Relaxed surfaces of Y2Bi2O (C2/m)

Miller indices refer to the conventional cell with roughly a = 13.5 Å, b = 4.1 Å, c = 11.4 Å, beta = 123.7°. A slab's termination, or an adsorbate's site, needn't be the most stable one. Unless it was free, the lattice is the bulk crystal's, which may come from another functional.

A (20-1) slab (8 Bi, 4 O and 8 Y atoms), relaxed in r2SCAN+rVV10:
20
Lattice="4.1133 0 0 -2.0567 9.3876 0 0 0 27.7083" pbc="T T F"
Bi 2.057 3.431 7.592
Bi 0 8.69 9.13
Y 0 5.344 9.34
Y 0 1.866 9.467
O 2.057 5.709 10.365
O 0 3.679 10.758
Y 2.057 7.591 11.414
Y 2.057 3.943 11.712
Bi 2.057 0.662 11.871
Bi 0 6.373 13.508
Bi 0 3.359 14.201
Bi 2.057 9.069 15.838
Y 2.057 5.789 15.996
Y 2.057 2.141 16.295
O 0 6.053 16.95
O 2.057 4.022 17.343
Y 0 7.866 18.241
Y 0 4.388 18.368
Bi 0 1.042 18.579
Bi 2.057 6.301 20.117

A (40-1) slab (16 Bi, 8 O and 16 Y atoms), relaxed in r2SCAN+rVV10 with the first 16 atoms held:
40
Lattice="4.1133 0 0 -2.0567 19.5788 0 0 0 29.0371" pbc="T T F"
O 0 7.325 11.89
Bi 2.057 17.667 11.886
Y 0 5.254 12.692
Y 0 12.708 13.149
Y 0 8.775 13.527
Y 0 16.229 13.984
Bi 2.057 3.816 14.79
O 0 14.158 14.786
Bi 2.057 10.9 14.894
Bi 0 19.42 14.95
Bi 2.057 6.926 15.053
O 2.057 16.162 15.057
Y 2.057 14.091 15.859
Y 0 1.967 16.316
Y 2.057 17.612 16.694
Y 0 5.488 17.151
Y 2.057 18.14 8.014
Bi 0 6.07 8.547
Bi 0 1.727 8.637
O 2.057 16.122 8.554
O 0 18.064 8.747
Y 0 15.969 9.565
Y 2.057 3.994 9.875
Y 2.057 0.01 10.489
Y 2.057 7.315 10.841
Bi 2.057 14.499 11.598
Bi 0 2.122 11.708
O 2.057 5.301 11.663
Bi 2.057 10.574 11.794
O 0 3.392 17.926
Bi 0 12.722 17.924
Bi 2.057 0.155 18.037
Bi 0 8.664 18.062
O 2.057 5.449 18.182
Bi 0 15.695 18.391
Y 2.057 3.427 18.995
Y 2.057 10.83 19.258
Y 2.057 6.769 19.98
Bi 0 9.178 21.066
Bi 0 4.674 21.282

A (201) slab (12 Bi, 6 O and 12 Y atoms), relaxed in r2SCAN+rVV10:
30
Lattice="4.1133 0 0 2.0567 15.8173 0 0 0 25.8179" pbc="T T F"
Bi 4.113 0.97 7.535
Bi 4.113 5.607 7.838
O 4.113 12.64 8.269
Y 2.057 3.07 8.439
Y 2.057 11.962 8.943
Y 4.113 14.704 8.893
Bi 4.113 9.345 9.742
O 2.057 13.996 9.708
Y 2.057 6.873 10.064
Bi 4.113 4.358 10.617
Bi 2.057 0.817 11.54
Bi 4.113 11.683 11.813
Y 2.057 14.112 11.886
O 2.057 7.162 12.225
Y 2.057 9.326 12.699
Y 4.113 6.491 13.119
O 4.113 8.655 13.593
Y 4.113 1.705 13.931
Bi 2.057 4.135 14.005
Bi 4.113 15.001 14.278
Bi 2.057 11.459 15.201
Y 4.113 8.944 15.754
O 4.113 1.822 16.109
Bi 2.057 6.473 16.076
Y 2.057 1.114 16.925
Y 4.113 3.856 16.875
Y 4.113 12.747 17.378
O 2.057 3.177 17.549
Bi 2.057 10.211 17.98
Bi 2.057 14.848 18.283
